Relaxed structures from a DFT study of an adlayer of NH on Ru/Si-terminated CsCl-type RuSi(110)

They can include metastable forms and reference structures, such as a clean host or a free molecule. Learned potentials proposed many of the starting structures, and made any amorphous part.

A slab (H13N13Ru32Si32), relaxed in rev-vdW-DF2 with the first 32 atoms held:
90
Lattice="10.1525 0 0 -3.3842 9.5719 0 0 0 22.5" pbc="T T F"
Ru 0.846 1.196 6
Si 3.384 1.196 6
Ru 5.922 1.196 6
Si 8.46 1.196 6
Si 0 3.59 6
Ru 2.538 3.59 6
Si 5.076 3.59 6
Ru 7.614 3.59 6
Ru -0.846 5.982 6
Si 1.692 5.982 6
Ru 4.23 5.982 6
Si 6.768 5.982 6
Si -1.692 8.375 6
Ru 0.846 8.375 6
Si 3.384 8.375 6
Ru 5.922 8.375 6
Si 0 0 8.072
Ru 2.538 0 8.072
Si 5.076 0 8.072
Ru 7.614 0 8.072
Ru -0.846 2.393 8.072
Si 1.692 2.393 8.072
Ru 4.23 2.393 8.072
Si 6.768 2.393 8.072
Si -1.692 4.786 8.072
Ru 0.846 4.786 8.072
Si 3.384 4.786 8.072
Ru 5.922 4.786 8.072
Ru -2.538 7.179 8.072
Si 0 7.179 8.072
Ru 2.538 7.179 8.072
Si 5.076 7.179 8.072
Ru 0.848 1.187 10.048
Ru 5.94 8.35 10.035
Si 3.318 1.239 10.098
Ru 5.873 1.194 10.053
Si 8.497 1.185 10.12
Si -0.016 3.597 10.119
Ru 2.549 3.596 10.057
Si 5.044 3.615 10.094
Ru 7.602 3.574 10.071
Ru -0.832 6.017 10.071
Si 1.728 5.976 10.139
Ru 4.251 5.966 10.051
Si 6.752 6.002 10.128
Si 3.445 8.311 10.144
Si -1.735 8.404 10.09
Ru 0.872 8.389 10.072
Ru 7.608 0.026 12.032
Ru 4.331 2.339 12.096
Ru -0.844 2.391 12.134
Ru 0.841 4.79 12.13
Ru 2.481 7.213 12.1
Ru -0.769 9.495 12.083
Si 5.2 0.004 12.236
Ru 5.945 4.756 12.157
Ru -2.503 7.188 12.168
Si -0.059 7.002 12.636
Si 6.965 2.532 12.67
N -0.782 4.139 13.135
N 2.759 1.63 13.223
Si 1.325 2.598 13.237
N 4.299 4.099 13.156
Si 2.921 5.149 13.186
N 5.919 6.573 13.206
N -2.453 8.977 13.159
Si 8.017 5.149 13.309
N 0.816 8.436 13.399
Si 9.525 0.222 13.472
N 5.935 1.253 13.452
Si 4.617 7.765 13.488
N 6.994 3.903 14.043
H 4.533 3.871 14.133
H -0.531 3.985 14.122
N 1.808 4.09 14.15
N -1.254 6.495 14.065
H -2.076 8.806 14.107
H 3.083 1.403 14.176
N 0.108 1.699 14.215
H 6.157 6.353 14.195
N 3.421 6.582 14.172
H 0.881 8.526 14.426
H 5.932 1.131 14.476
N 5.354 8.804 14.741
H 6.303 4.011 14.791
H 2.74 6.945 14.847
H -1.599 7.118 14.8
H -0.446 2.167 14.941
H 1.238 4.491 14.902
H 5.793 8.483 15.619

A slab (H13N13Ru32Si32), relaxed in rev-vdW-DF2 with the first 32 atoms held:
90
Lattice="10.1525 0 0 -3.3842 9.5719 0 0 0 22.5" pbc="T T F"
Ru 0.846 1.196 6
Si 3.384 1.196 6
Ru 5.922 1.196 6
Si 8.46 1.196 6
Si 0 3.59 6
Ru 2.538 3.59 6
Si 5.076 3.59 6
Ru 7.614 3.59 6
Ru -0.846 5.982 6
Si 1.692 5.982 6
Ru 4.23 5.982 6
Si 6.768 5.982 6
Si -1.692 8.375 6
Ru 0.846 8.375 6
Si 3.384 8.375 6
Ru 5.922 8.375 6
Si 0 0 8.072
Ru 2.538 0 8.072
Si 5.076 0 8.072
Ru 7.614 0 8.072
Ru -0.846 2.393 8.072
Si 1.692 2.393 8.072
Ru 4.23 2.393 8.072
Si 6.768 2.393 8.072
Si -1.692 4.786 8.072
Ru 0.846 4.786 8.072
Si 3.384 4.786 8.072
Ru 5.922 4.786 8.072
Ru -2.538 7.179 8.072
Si 0 7.179 8.072
Ru 2.538 7.179 8.072
Si 5.076 7.179 8.072
Ru 0.862 1.219 10.07
Si 3.346 1.21 10.093
Ru 5.904 1.169 10.096
Si 8.45 1.2 10.121
Ru 2.592 3.586 10.103
Si 5.119 3.556 10.103
Ru 7.638 3.617 10.095
Ru 4.245 5.935 10.106
Ru -0.828 6.006 10.075
Si 1.663 6.004 10.092
Si 6.743 6.016 10.088
Si -1.767 8.43 10.095
Ru 0.844 8.354 10.095
Ru 5.906 8.356 10.071
Si 0.02 3.571 10.168
Si 3.406 8.354 10.177
Si 3.139 4.945 11.975
Ru 0.807 4.807 12.132
Ru -2.453 7.115 12.093
Ru -0.749 9.52 12.101
Ru 7.606 0.007 12.173
Ru 4.222 2.325 12.2
Ru 9.291 2.381 12.166
Ru 5.984 4.811 12.177
Si 0.055 7.117 12.179
Ru 2.505 7.19 12.155
Si 5.248 0.148 12.649
Si 8.355 4.534 12.655
N 7.631 1.776 13.145
N 4.22 4.202 13.12
N 2.568 1.701 13.209
N 6.031 6.581 13.182
N -2.298 8.808 13.24
Si 9.824 0.229 13.254
Si 6.24 2.738 13.363
Si 1.185 2.765 13.385
N -0.852 5.914 13.358
Si 4.573 7.53 13.368
N 0.882 8.357 13.379
N 5.259 1.454 14.079
H 7.899 1.592 14.121
N 7.096 4.109 14.06
H 4.088 4.457 14.107
H 6.372 6.423 14.143
H 2.822 1.414 14.167
N 0.08 1.663 14.226
N 1.306 4.232 14.208
N 3.393 6.629 14.207
H -1.974 8.569 14.19
N 5.238 8.929 14.238
H -0.548 5.812 14.342
H 0.888 8.198 14.398
H 2.144 4.726 14.523
H 4.567 1.552 14.828
H 6.789 4.729 14.815
H 2.79 7.159 14.847
H -0.477 2.043 14.996
H 4.715 9.344 15.013

A slab (H13N13Ru32Si32), relaxed in rev-vdW-DF2 with the first 32 atoms held:
90
Lattice="10.1525 0 0 -3.3842 9.5719 0 0 0 22.5" pbc="T T F"
Ru 0.846 1.196 6
Si 3.384 1.196 6
Ru 5.922 1.196 6
Si 8.46 1.196 6
Si 0 3.59 6
Ru 2.538 3.59 6
Si 5.076 3.59 6
Ru 7.614 3.59 6
Ru -0.846 5.982 6
Si 1.692 5.982 6
Ru 4.23 5.982 6
Si 6.768 5.982 6
Si -1.692 8.375 6
Ru 0.846 8.375 6
Si 3.384 8.375 6
Ru 5.922 8.375 6
Si 0 0 8.072
Ru 2.538 0 8.072
Si 5.076 0 8.072
Ru 7.614 0 8.072
Ru -0.846 2.393 8.072
Si 1.692 2.393 8.072
Ru 4.23 2.393 8.072
Si 6.768 2.393 8.072
Si -1.692 4.786 8.072
Ru 0.846 4.786 8.072
Si 3.384 4.786 8.072
Ru 5.922 4.786 8.072
Ru -2.538 7.179 8.072
Si 0 7.179 8.072
Ru 2.538 7.179 8.072
Si 5.076 7.179 8.072
Ru 0.811 1.207 10.034
Ru 5.905 1.136 10.079
Si 8.502 1.176 10.131
Si 3.348 1.299 10.057
Ru 7.585 3.542 10.087
Si -0.011 3.597 10.13
Ru 2.524 3.604 10.085
Si 5.032 3.631 10.106
Ru -0.821 5.962 10.081
Si 1.728 5.966 10.123
Ru 4.236 5.985 10.073
Ru 0.881 8.317 10.077
Si 3.442 8.337 10.143
Ru 5.928 8.35 10.063
Si 6.738 5.961 10.161
Si -1.799 8.443 10.155
Si -0.383 7.436 11.923
Ru 2.76 0.206 12.044
Ru 7.605 0.078 12.107
Ru 4.336 2.405 12.124
Si 5.13 0.011 12.161
Ru -0.796 2.442 12.159
Ru 5.9 4.716 12.182
Ru 0.887 4.791 12.237
Ru 7.503 6.999 12.204
Ru 2.458 7.235 12.201
Si 6.969 2.542 12.61
N -2.322 8.927 13.035
Si 9.804 0.334 13.108
N 0.665 6.686 13.067
N -0.771 4.201 13.219
N 4.302 4.112 13.273
N 5.781 6.484 13.257
Si 4.487 7.594 13.256
N 5.923 1.229 13.353
N 2.849 1.734 13.416
Si 1.42 2.689 13.365
Si 2.936 5.16 13.379
Si 7.951 5.086 13.498
N 6.997 3.701 14.044
H 0.333 6.722 14.042
H -1.985 8.72 13.986
N 5.187 9.01 14.094
N 0.16 1.715 14.172
H 4.573 3.849 14.232
H -0.524 3.934 14.183
H 5.969 6.296 14.255
N 3.324 6.658 14.287
H 5.884 1.108 14.377
H 3.19 1.529 14.364
N 1.827 4.147 14.355
N -1.833 6.444 14.431
H 6.313 3.724 14.805
H 4.668 9.516 14.819
H -0.429 2.035 14.947
H 1.189 4.576 15.032
H 7.599 6.876 15.017
H 2.677 7.056 14.972

A slab (H14N14Ru32Si32), relaxed in rev-vdW-DF2 with the first 32 atoms held:
92
Lattice="10.1525 0 0 -3.3842 9.5719 0 0 0 22.5" pbc="T T F"
Ru 0.846 1.196 6
Si 3.384 1.196 6
Ru 5.922 1.196 6
Si 8.46 1.196 6
Si 0 3.59 6
Ru 2.538 3.59 6
Si 5.076 3.59 6
Ru 7.614 3.59 6
Ru -0.846 5.982 6
Si 1.692 5.982 6
Ru 4.23 5.982 6
Si 6.768 5.982 6
Si -1.692 8.375 6
Ru 0.846 8.375 6
Si 3.384 8.375 6
Ru 5.922 8.375 6
Si 0 0 8.072
Ru 2.538 0 8.072
Si 5.076 0 8.072
Ru 7.614 0 8.072
Ru -0.846 2.393 8.072
Si 1.692 2.393 8.072
Ru 4.23 2.393 8.072
Si 6.768 2.393 8.072
Si -1.692 4.786 8.072
Ru 0.846 4.786 8.072
Si 3.384 4.786 8.072
Ru 5.922 4.786 8.072
Ru -2.538 7.179 8.072
Si 0 7.179 8.072
Ru 2.538 7.179 8.072
Si 5.076 7.179 8.072
Ru 5.925 1.195 10.011
Ru 2.549 3.582 10.017
Ru 7.617 3.574 10.048
Ru -0.836 5.975 10.036
Ru 0.862 8.378 10.048
Ru 5.919 8.378 10.02
Ru 0.85 1.211 10.051
Si 3.381 1.178 10.143
Si 8.451 1.227 10.13
Si -0.027 3.631 10.134
Si 5.093 3.599 10.143
Si 1.643 5.994 10.134
Ru 4.218 5.974 10.052
Si 6.743 5.989 10.13
Si -1.707 8.397 10.13
Si 3.352 8.374 10.13
Ru 4.172 2.434 12.056
Ru 1 4.677 12.129
Ru -2.414 7.091 12.13
Ru 4.307 9.518 12.099
Ru 2.471 0.012 12.169
Ru -0.762 2.354 12.164
Ru 5.889 4.845 12.17
Ru 2.602 7.114 12.164
Si 1.642 2.202 12.807
Si 3.547 4.899 12.806
Si 4.549 0.337 13.159
N 7.665 1.74 13.17
Si 6.275 2.776 13.157
N -0.651 4.096 13.213
N 0.997 6.428 13.214
N 6.084 6.595 13.238
N -2.497 8.817 13.238
N 2.606 8.945 13.171
Si 9.581 0.134 13.528
Si 8.201 5.22 13.528
Si -0.497 7.28 13.529
Si 4.76 7.673 13.529
N 2.368 3.711 13.694
N 0.314 1.623 14.041
N 3.65 6.343 14.041
N 5.064 1.804 14.094
H 7.83 1.586 14.181
H -0.277 3.875 14.152
N 6.908 4.143 14.178
H 1.33 6.148 14.153
H 6.349 6.38 14.215
H -2.207 8.639 14.215
H 2.809 8.84 14.182
N 0.088 8.857 14.181
H 2.125 3.882 14.686
H -0.041 2.204 14.811
H 4.432 2.251 14.765
N -1.293 6.298 14.797
H 2.984 6.483 14.81
N 5.339 8.788 14.815
H 6.306 4.491 14.931
H -0.442 9.31 14.932
H -0.861 5.992 15.682
H 5.778 8.478 15.697

A slab (H14N14Ru32Si32), relaxed in rev-vdW-DF2 with the first 32 atoms held:
92
Lattice="10.1525 0 0 -3.3842 9.5719 0 0 0 22.5" pbc="T T F"
Ru 0.846 1.196 6
Si 3.384 1.196 6
Ru 5.922 1.196 6
Si 8.46 1.196 6
Si 0 3.59 6
Ru 2.538 3.59 6
Si 5.076 3.59 6
Ru 7.614 3.59 6
Ru -0.846 5.982 6
Si 1.692 5.982 6
Ru 4.23 5.982 6
Si 6.768 5.982 6
Si -1.692 8.375 6
Ru 0.846 8.375 6
Si 3.384 8.375 6
Ru 5.922 8.375 6
Si 0 0 8.072
Ru 2.538 0 8.072
Si 5.076 0 8.072
Ru 7.614 0 8.072
Ru -0.846 2.393 8.072
Si 1.692 2.393 8.072
Ru 4.23 2.393 8.072
Si 6.768 2.393 8.072
Si -1.692 4.786 8.072
Ru 0.846 4.786 8.072
Si 3.384 4.786 8.072
Ru 5.922 4.786 8.072
Ru -2.538 7.179 8.072
Si 0 7.179 8.072
Ru 2.538 7.179 8.072
Si 5.076 7.179 8.072
Ru 0.857 1.189 10.036
Ru 2.554 3.592 10.048
Ru 7.61 3.592 10.02
Ru 4.233 5.981 10.012
Ru 0.857 8.367 10.018
Ru 5.925 8.359 10.048
Si 3.336 1.208 10.134
Ru 5.91 1.188 10.052
Si 8.436 1.203 10.13
Si -0.015 3.61 10.13
Si 5.044 3.588 10.13
Ru -0.843 5.997 10.052
Si 1.689 5.963 10.143
Si 6.758 6.014 10.13
Si -1.72 8.417 10.134
Si 3.401 8.384 10.143
Ru -0.72 2.303 12.131
Ru 5.999 4.732 12.099
Ru 2.481 7.219 12.056
Ru -0.693 9.463 12.128
Ru 7.583 0.058 12.169
Ru 4.295 2.327 12.164
Ru 0.781 4.796 12.168
Ru -2.455 7.14 12.164
Si 5.241 0.112 12.802
Si -0.051 6.986 12.802
N 2.69 1.642 13.214
N 7.778 1.806 13.239
N -0.802 4.03 13.239
N 4.299 4.159 13.171
Si 2.858 5.123 13.159
N 5.973 6.525 13.171
Si 4.584 7.562 13.159
N -2.343 8.881 13.214
Si 9.893 0.434 13.53
Si 1.196 2.493 13.53
Si 6.454 2.886 13.525
Si 7.891 4.919 13.525
N 0.679 8.494 13.688
N 5.343 1.555 14.038
N -1.377 6.409 14.038
N 3.372 6.589 14.094
H 3.024 1.362 14.152
H 8.04 1.592 14.217
H -0.513 3.854 14.217
N 1.783 4.071 14.181
H 4.502 4.054 14.182
H 6.138 6.369 14.182
H -1.969 8.66 14.152
N 5.217 8.927 14.181
H 0.441 8.662 14.682
N 0.401 1.511 14.798
H 4.677 1.696 14.807
N 7.032 4.001 14.812
H -1.731 6.99 14.807
H 2.738 7.038 14.762
H 1.252 4.524 14.932
H 4.613 9.277 14.932
H 0.834 1.205 15.682
H 7.471 3.691 15.692

A slab (H14N14Ru32Si32), relaxed in rev-vdW-DF2 with the first 32 atoms held:
92
Lattice="10.1525 0 0 -3.3842 9.5719 0 0 0 22.5" pbc="T T F"
Ru 0.846 1.196 6
Si 3.384 1.196 6
Ru 5.922 1.196 6
Si 8.46 1.196 6
Si 0 3.59 6
Ru 2.538 3.59 6
Si 5.076 3.59 6
Ru 7.614 3.59 6
Ru -0.846 5.982 6
Si 1.692 5.982 6
Ru 4.23 5.982 6
Si 6.768 5.982 6
Si -1.692 8.375 6
Ru 0.846 8.375 6
Si 3.384 8.375 6
Ru 5.922 8.375 6
Si 0 0 8.072
Ru 2.538 0 8.072
Si 5.076 0 8.072
Ru 7.614 0 8.072
Ru -0.846 2.393 8.072
Si 1.692 2.393 8.072
Ru 4.23 2.393 8.072
Si 6.768 2.393 8.072
Si -1.692 4.786 8.072
Ru 0.846 4.786 8.072
Si 3.384 4.786 8.072
Ru 5.922 4.786 8.072
Ru -2.538 7.179 8.072
Si 0 7.179 8.072
Ru 2.538 7.179 8.072
Si 5.076 7.179 8.072
Ru 4.242 5.992 10.015
Ru 0.863 8.363 10.029
Ru 0.843 1.153 10.091
Si 3.365 1.227 10.122
Ru 5.908 1.191 10.056
Si 8.377 1.267 10.1
Ru 2.545 3.581 10.05
Si 5.056 3.604 10.142
Ru 7.632 3.592 10.052
Ru -0.842 5.99 10.061
Si 1.702 5.967 10.147
Si 6.757 5.985 10.148
Si -1.646 8.348 10.09
Ru 5.964 8.361 10.086
Si -0.017 3.611 10.156
Si 3.394 8.379 10.156
Si 10.042 0.066 11.947
Ru 5.991 4.754 12.14
Ru 2.472 7.24 12.083
Ru -0.704 9.477 12.12
Ru 7.626 0.054 12.168
Ru 4.288 2.336 12.164
Ru -0.75 2.356 12.237
Ru 0.774 4.816 12.177
Ru -2.479 7.132 12.196
Si 5.245 0.135 12.799
Si -0.063 7.02 12.808
Si 2.872 5.143 13.137
N -2.421 8.944 13.101
N 2.684 1.637 13.216
N 7.741 1.788 13.207
N -0.829 4.129 13.245
N 4.295 4.157 13.171
N 5.944 6.56 13.253
Si 4.525 7.583 13.38
Si 1.29 2.622 13.459
Si 6.462 2.894 13.559
Si 7.857 4.972 13.584
N 0.638 8.552 13.661
N 5.327 1.574 14.015
H 8.012 1.363 14.113
N -1.406 6.485 14.054
N 3.302 6.548 14.128
H -2.487 9.162 14.102
H 2.984 1.368 14.167
H -0.484 3.953 14.203
H 4.465 4.033 14.185
N 1.832 4.136 14.191
H 6.133 6.366 14.255
N 4.704 8.974 14.323
N 0.177 1.712 14.357
H 5.657 9.304 14.512
H 0.384 8.732 14.648
H 4.69 1.666 14.815
H -1.755 7.145 14.759
N 7.053 3.991 14.853
H 2.708 6.954 14.855
H -0.442 2.19 15.021
H 1.336 4.55 14.985
H 7.464 3.697 15.752

A slab (H16N16Ru32Si32), relaxed in rev-vdW-DF2 with the first 32 atoms held:
96
Lattice="10.1525 0 0 -3.3842 9.5719 0 0 0 22.5" pbc="T T F"
Ru 0.846 1.196 6
Si 3.384 1.196 6
Ru 5.922 1.196 6
Si 8.46 1.196 6
Si 0 3.59 6
Ru 2.538 3.59 6
Si 5.076 3.59 6
Ru 7.614 3.59 6
Ru -0.846 5.982 6
Si 1.692 5.982 6
Ru 4.23 5.982 6
Si 6.768 5.982 6
Si -1.692 8.375 6
Ru 0.846 8.375 6
Si 3.384 8.375 6
Ru 5.922 8.375 6
Si 0 0 8.072
Ru 2.538 0 8.072
Si 5.076 0 8.072
Ru 7.614 0 8.072
Ru -0.846 2.393 8.072
Si 1.692 2.393 8.072
Ru 4.23 2.393 8.072
Si 6.768 2.393 8.072
Si -1.692 4.786 8.072
Ru 0.846 4.786 8.072
Si 3.384 4.786 8.072
Ru 5.922 4.786 8.072
Ru -2.538 7.179 8.072
Si 0 7.179 8.072
Ru 2.538 7.179 8.072
Si 5.076 7.179 8.072
Ru 0.825 1.203 10.027
Ru 2.542 3.587 10.041
Ru 7.621 3.577 10.036
Ru -0.858 5.991 10.021
Ru 4.217 6 10.027
Ru 0.859 8.373 10.036
Si 3.383 1.249 10.129
Ru 5.935 1.188 10.051
Si 8.443 1.228 10.118
Si -0.04 3.596 10.122
Si 5.027 3.573 10.129
Si 1.673 6.018 10.122
Si 6.754 6.018 10.124
Si -1.73 8.377 10.124
Si 3.348 8.382 10.118
Ru 5.921 8.376 10.074
Ru 0.939 4.721 12.093
Ru 6.024 4.69 12.068
Ru -0.722 9.508 12.068
Ru 4.298 2.345 12.2
Ru -0.806 2.381 12.197
Ru -2.462 7.125 12.188
Ru 2.562 7.145 12.197
Ru 4.248 9.56 12.158
Si 9.812 0.315 13.186
N 2.635 1.657 13.236
N 7.684 1.735 13.225
N 4.392 4.142 13.236
N 6.046 6.408 13.199
Si 4.666 7.395 13.187
N -2.335 8.915 13.199
N 2.618 8.928 13.225
N -0.685 4.162 13.251
N 0.924 6.438 13.251
Si 4.527 0.199 13.532
Si 1.395 2.84 13.502
Si 6.398 2.845 13.532
Si 2.864 4.917 13.502
Si 7.945 4.948 13.495
Si -0.325 7.611 13.495
N 5.292 8.822 14.126
H 2.791 1.364 14.224
H 7.946 1.478 14.193
N 0.189 1.701 14.24
H -0.36 4.056 14.232
H 4.72 4.093 14.223
H 1.132 6.167 14.231
H 6.181 6.21 14.208
N 3.536 6.434 14.24
N -1.568 6.493 14.238
H 2.947 8.767 14.193
H -2.102 8.853 14.207
N 5.236 1.682 14.334
N 7.086 3.981 14.742
N 0.301 8.743 14.742
N 2.047 3.936 14.755
H -0.458 2.079 14.941
H -2.198 6.939 14.916
H 2.964 6.918 14.941
H 4.738 9.213 14.898
H 4.598 2.133 15.003
H 2.442 3.657 15.666
H 7.443 3.737 15.679
H 0.649 8.488 15.679

A slab (H16N16Ru32Si32), relaxed in rev-vdW-DF2 with the first 32 atoms held:
96
Lattice="10.1525 0 0 -3.3842 9.5719 0 0 0 22.5" pbc="T T F"
Ru 0.846 1.196 6
Si 3.384 1.196 6
Ru 5.922 1.196 6
Si 8.46 1.196 6
Si 0 3.59 6
Ru 2.538 3.59 6
Si 5.076 3.59 6
Ru 7.614 3.59 6
Ru -0.846 5.982 6
Si 1.692 5.982 6
Ru 4.23 5.982 6
Si 6.768 5.982 6
Si -1.692 8.375 6
Ru 0.846 8.375 6
Si 3.384 8.375 6
Ru 5.922 8.375 6
Si 0 0 8.072
Ru 2.538 0 8.072
Si 5.076 0 8.072
Ru 7.614 0 8.072
Ru -0.846 2.393 8.072
Si 1.692 2.393 8.072
Ru 4.23 2.393 8.072
Si 6.768 2.393 8.072
Si -1.692 4.786 8.072
Ru 0.846 4.786 8.072
Si 3.384 4.786 8.072
Ru 5.922 4.786 8.072
Ru -2.538 7.179 8.072
Si 0 7.179 8.072
Ru 2.538 7.179 8.072
Si 5.076 7.179 8.072
Ru 0.853 1.185 10.036
Ru 5.926 1.194 10.041
Ru 2.526 3.598 10.021
Ru 7.602 3.607 10.027
Ru 4.244 5.98 10.036
Ru 0.825 8.382 10.027
Si 3.345 1.203 10.123
Si 8.411 1.18 10.129
Si -0.015 3.625 10.125
Si 5.057 3.625 10.123
Ru -0.847 5.983 10.074
Si 1.654 5.984 10.125
Si 6.732 5.988 10.119
Si -1.71 8.408 10.119
Si 3.383 8.427 10.129
Ru 5.935 8.366 10.051
Ru -0.744 2.297 12.069
Ru 4.322 2.328 12.094
Ru 2.663 7.114 12.069
Ru 0.923 4.732 12.189
Ru 5.947 4.752 12.199
Ru -2.521 7.167 12.158
Ru 4.298 9.524 12.2
Ru -0.806 9.56 12.199
N 7.776 1.749 13.236
N -0.722 4.016 13.199
Si 8.05 5.002 13.188
N 1.05 6.521 13.199
N 6.002 6.535 13.226
Si -0.341 7.494 13.188
N 2.635 8.837 13.236
N -2.469 8.913 13.226
N 2.699 1.769 13.253
N 4.308 4.045 13.253
Si 4.779 0.447 13.503
Si 9.782 0.452 13.533
Si 6.248 2.524 13.502
Si 1.176 2.556 13.497
Si 3.059 5.218 13.496
Si 4.527 7.378 13.533
N -1.476 6.428 14.129
H 3.024 1.665 14.233
H 8.103 1.698 14.223
H -0.588 3.817 14.208
H 4.515 3.773 14.233
N 6.921 4.04 14.242
N 1.815 4.101 14.239
H 6.332 6.375 14.193
H 1.282 6.461 14.208
H 2.792 8.545 14.223
H -2.208 8.656 14.194
N 0.19 8.879 14.243
N 5.236 8.861 14.336
N 0.317 1.588 14.743
N 3.685 6.351 14.743
N 5.43 1.545 14.756
H 1.184 4.547 14.917
H 6.349 4.524 14.943
H -2.029 6.819 14.901
H -0.457 9.257 14.943
H 4.6 9.31 15.006
H 0.671 1.345 15.681
H 5.824 1.266 15.666
H 4.032 6.097 15.681

A slab (H16N16Ru32Si32), relaxed in rev-vdW-DF2 with the first 32 atoms held:
96
Lattice="10.1525 0 0 -3.3842 9.5719 0 0 0 22.5" pbc="T T F"
Ru 0.846 1.196 6
Si 3.384 1.196 6
Ru 5.922 1.196 6
Si 8.46 1.196 6
Si 0 3.59 6
Ru 2.538 3.59 6
Si 5.076 3.59 6
Ru 7.614 3.59 6
Ru -0.846 5.982 6
Si 1.692 5.982 6
Ru 4.23 5.982 6
Si 6.768 5.982 6
Si -1.692 8.375 6
Ru 0.846 8.375 6
Si 3.384 8.375 6
Ru 5.922 8.375 6
Si 0 0 8.072
Ru 2.538 0 8.072
Si 5.076 0 8.072
Ru 7.614 0 8.072
Ru -0.846 2.393 8.072
Si 1.692 2.393 8.072
Ru 4.23 2.393 8.072
Si 6.768 2.393 8.072
Si -1.692 4.786 8.072
Ru 0.846 4.786 8.072
Si 3.384 4.786 8.072
Ru 5.922 4.786 8.072
Ru -2.538 7.179 8.072
Si 0 7.179 8.072
Ru 2.538 7.179 8.072
Si 5.076 7.179 8.072
Ru 0.828 1.212 10.017
Ru 5.904 1.212 10.016
Ru 2.509 3.605 10.03
Ru 7.586 3.605 10.03
Ru 0.861 8.366 10.044
Ru 5.938 8.366 10.044
Si 3.351 1.184 10.101
Si 8.427 1.184 10.101
Si -0.04 3.623 10.127
Si 5.037 3.623 10.126
Ru -0.841 5.979 10.06
Si 1.671 6.015 10.131
Ru 4.235 5.979 10.06
Si 6.747 6.016 10.131
Si -1.712 8.39 10.143
Si 3.364 8.39 10.143
Ru -0.751 2.273 12.083
Ru 4.327 2.274 12.082
Ru -0.742 9.528 12.148
Ru 4.333 9.527 12.148
Ru 0.887 4.736 12.165
Ru 5.964 4.736 12.164
Ru -2.483 7.17 12.191
Ru 2.593 7.171 12.191
N -0.737 4.007 13.187
N 4.339 4.007 13.185
Si 3.004 5.053 13.198
Si 8.08 5.052 13.199
N 0.931 6.511 13.199
N 6.008 6.511 13.198
N 2.74 1.682 13.314
N 7.815 1.681 13.317
N -2.403 8.941 13.259
N 2.672 8.941 13.261
Si 1.185 2.446 13.479
Si 6.261 2.445 13.479
Si -0.306 7.674 13.507
Si 4.772 7.675 13.507
Si 4.623 0.311 13.663
Si 9.701 0.312 13.663
N 1.821 4.037 14.147
N 6.896 4.036 14.147
H -0.575 3.788 14.186
H 4.501 3.787 14.184
H 1.186 6.281 14.176
H 6.262 6.279 14.175
N -1.498 6.466 14.202
N 3.581 6.466 14.202
H -2.073 8.775 14.232
H 3 8.773 14.233
H 3.036 1.616 14.31
H 8.11 1.613 14.314
N 0.291 1.571 14.737
N 5.365 1.573 14.736
N 0.338 8.749 14.755
N 5.418 8.748 14.755
H 1.236 4.488 14.861
H 6.311 4.488 14.861
H -2.144 6.822 14.918
H 2.937 6.82 14.92
H 0.682 1.327 15.659
H 5.754 1.328 15.659
H 0.643 8.495 15.705
H 5.731 8.49 15.702

A slab (H16N16Ru32Si32), relaxed in rev-vdW-DF2 with the first 32 atoms held:
96
Lattice="10.1525 0 0 -3.3842 9.5719 0 0 0 22.5" pbc="T T F"
Ru 0.846 1.196 6
Si 3.384 1.196 6
Ru 5.922 1.196 6
Si 8.46 1.196 6
Si 0 3.59 6
Ru 2.538 3.59 6
Si 5.076 3.59 6
Ru 7.614 3.59 6
Ru -0.846 5.982 6
Si 1.692 5.982 6
Ru 4.23 5.982 6
Si 6.768 5.982 6
Si -1.692 8.375 6
Ru 0.846 8.375 6
Si 3.384 8.375 6
Ru 5.922 8.375 6
Si 0 0 8.072
Ru 2.538 0 8.072
Si 5.076 0 8.072
Ru 7.614 0 8.072
Ru -0.846 2.393 8.072
Si 1.692 2.393 8.072
Ru 4.23 2.393 8.072
Si 6.768 2.393 8.072
Si -1.692 4.786 8.072
Ru 0.846 4.786 8.072
Si 3.384 4.786 8.072
Ru 5.922 4.786 8.072
Ru -2.538 7.179 8.072
Si 0 7.179 8.072
Ru 2.538 7.179 8.072
Si 5.076 7.179 8.072
Ru 7.598 3.605 10.019
Ru -0.832 5.971 10.042
Ru 4.22 6.018 10.036
Ru 0.86 1.155 10.072
Si 3.378 1.206 10.125
Ru 5.927 1.192 10.057
Si 8.373 1.262 10.095
Ru 2.538 3.578 10.055
Si 5.035 3.595 10.125
Si 1.658 5.987 10.133
Si 6.763 5.992 10.118
Si -1.643 8.327 10.122
Ru 0.866 8.368 10.061
Ru 5.921 8.423 10.079
Si -0.019 3.62 10.158
Si 3.341 8.407 10.158
Si 10.061 0.102 11.955
Ru 4.288 2.345 12.148
Ru 6.066 4.669 12.097
Ru -0.736 2.395 12.177
Ru 0.829 4.779 12.193
Ru -2.47 7.064 12.152
Ru 2.542 7.135 12.199
Ru -0.792 9.525 12.172
Ru 4.309 9.529 12.236
N -2.506 8.91 13.144
N 2.609 1.742 13.16
N 4.407 4.103 13.158
Si 2.92 4.92 13.165
N 0.845 6.558 13.232
N 2.625 8.887 13.23
Si 4.641 0.28 13.302
N 7.859 1.683 13.318
N -0.776 4.13 13.285
N 6.088 6.372 13.31
Si 4.675 7.345 13.373
Si 6.567 2.822 13.542
Si -0.674 7.329 13.62
Si 7.984 5.112 13.722
Si 1.058 2.321 13.757
H 2.942 1.6 14.134
N 1.757 3.974 14.142
H -2.539 9.322 14.128
H 8.189 1.325 14.23
N 5.267 1.714 14.194
H -0.42 3.961 14.239
H 4.652 4.033 14.161
N 3.452 6.309 14.165
H 1.185 6.359 14.189
H 3.022 8.822 14.192
N 0.015 8.895 14.224
H 6.252 6.211 14.327
N 4.888 8.764 14.283
H 5.839 8.995 14.583
N 7.066 3.974 14.782
N -1.431 6.322 14.839
H 4.667 2.122 14.922
H 1.344 4.481 14.936
H 2.931 6.734 14.939
H -0.618 9.422 14.855
N 0.888 1.314 15.099
H 7.398 3.719 15.723
H 0.211 1.47 15.847
H -1.198 6.187 15.829
